Relaxed structures: Ta7Cu6

In Ta7Cu6, every Cu atom was replaced by Li, Zn, Ag or Au. Each began in the structure of Ta7Cu6, and the atoms and the lattice relaxed within its symmetry.

Ta7Cu6 (R-3m), relaxed in N12 (VASP):
{"group": "R-3m", "cell": {"a": 4.934, "c": 27.31}, "sites": [["Cu", "18h", 0.0063, 0.5032, 0.4116], ["Ta", "3a", 0, 0, 0], ["Ta", "6c", 0, 0, 0.1633], ["Ta", "6c", 0, 0, 0.3487], ["Ta", "6c", 0, 0, 0.4538]]}

Ta7Li6 (R-3m), relaxed in PBEsol (VASP):
{"group": "R-3m", "cell": {"a": 4.802, "c": 30.434}, "sites": [["Li", "18h", 0.0061, 0.503, 0.4095], ["Ta", "3a", 0, 0, 0], ["Ta", "6c", 0, 0, 0.1697], ["Ta", "6c", 0, 0, 0.3504], ["Ta", "6c", 0, 0, 0.4595]]}

Ta7Li6 (R-3m), relaxed in N12 (VASP):
{"group": "R-3m", "cell": {"a": 4.798, "c": 30.631}, "sites": [["Li", "18h", 0.0061, 0.5031, 0.4094], ["Ta", "3a", 0, 0, 0], ["Ta", "6c", 0, 0, 0.1699], ["Ta", "6c", 0, 0, 0.3507], ["Ta", "6c", 0, 0, 0.4598]]}

Ta7Zn6 (R-3m), relaxed in PBEsol (VASP):
{"group": "R-3m", "cell": {"a": 5.02, "c": 27.754}, "sites": [["Ta", "3a", 0, 0, 0], ["Ta", "6c", 0, 0, 0.1678], ["Ta", "6c", 0, 0, 0.3484], ["Ta", "6c", 0, 0, 0.455], ["Zn", "18h", 0.0048, 0.5024, 0.4123]]}

Ta7Zn6 (R-3m), relaxed in N12 (VASP):
{"group": "R-3m", "cell": {"a": 5.026, "c": 27.852}, "sites": [["Ta", "3a", 0, 0, 0], ["Ta", "6c", 0, 0, 0.1675], ["Ta", "6c", 0, 0, 0.3486], ["Ta", "6c", 0, 0, 0.4551], ["Zn", "18h", 0.0042, 0.5021, 0.4127]]}

Ta7Ag6 (R-3m), relaxed in N12 (VASP):
{"group": "R-3m", "cell": {"a": 5.189, "c": 28.95}, "sites": [["Ag", "18h", 0.0023, 0.5012, 0.4119], ["Ta", "3a", 0, 0, 0], ["Ta", "6c", 0, 0, 0.1638], ["Ta", "6c", 0, 0, 0.3485], ["Ta", "6c", 0, 0, 0.4569]]}

Ta7Au6 (R-3m), unstable to distortion according to a learned potential, relaxed in PBEsol (VASP):
{"group": "R-3m", "cell": {"a": 5.273, "c": 28.237}, "sites": [["Au", "18h", 0.0019, 0.501, 0.4123], ["Ta", "3a", 0, 0, 0], ["Ta", "6c", 0, 0, 0.1641], ["Ta", "6c", 0, 0, 0.3476], ["Ta", "6c", 0, 0, 0.4553]]}

Ta7Au6 (R-3m), unstable to distortion according to a learned potential, relaxed in N12 (VASP):
{"group": "R-3m", "cell": {"a": 5.296, "c": 28.153}, "sites": [["Au", "18h", 0.0019, 0.5009, 0.4122], ["Ta", "3a", 0, 0, 0], ["Ta", "6c", 0, 0, 0.1638], ["Ta", "6c", 0, 0, 0.3482], ["Ta", "6c", 0, 0, 0.4552]]}

Ta7Li6 (R-3m), held on the lattice of Ta7Cu6, relaxed in r2SCAN (VASP):
{"group": "R-3m", "cell": {"a": 4.961, "c": 27.348}, "sites": [["Li", "18h", 0.0224, 0.5112, 0.4099], ["Ta", "3a", 0, 0, 0], ["Ta", "6c", 0, 0, 0.1595], ["Ta", "6c", 0, 0, 0.3507], ["Ta", "6c", 0, 0, 0.4556]]}

Ta7Li6 (R-3m), held on the lattice of Ta7Cu6, relaxed in PBEsol (VASP):
{"group": "R-3m", "cell": {"a": 4.926, "c": 27.247}, "sites": [["Li", "18h", 0.0208, 0.5104, 0.41], ["Ta", "3a", 0, 0, 0], ["Ta", "6c", 0, 0, 0.16], ["Ta", "6c", 0, 0, 0.3505], ["Ta", "6c", 0, 0, 0.4556]]}

Ta7Li6 (R-3m), held on the lattice of Ta7Cu6, relaxed in N12 (VASP):
{"group": "R-3m", "cell": {"a": 4.934, "c": 27.309}, "sites": [["Li", "18h", 0.0199, 0.5099, 0.4102], ["Ta", "3a", 0, 0, 0], ["Ta", "6c", 0, 0, 0.1603], ["Ta", "6c", 0, 0, 0.3507], ["Ta", "6c", 0, 0, 0.4557]]}
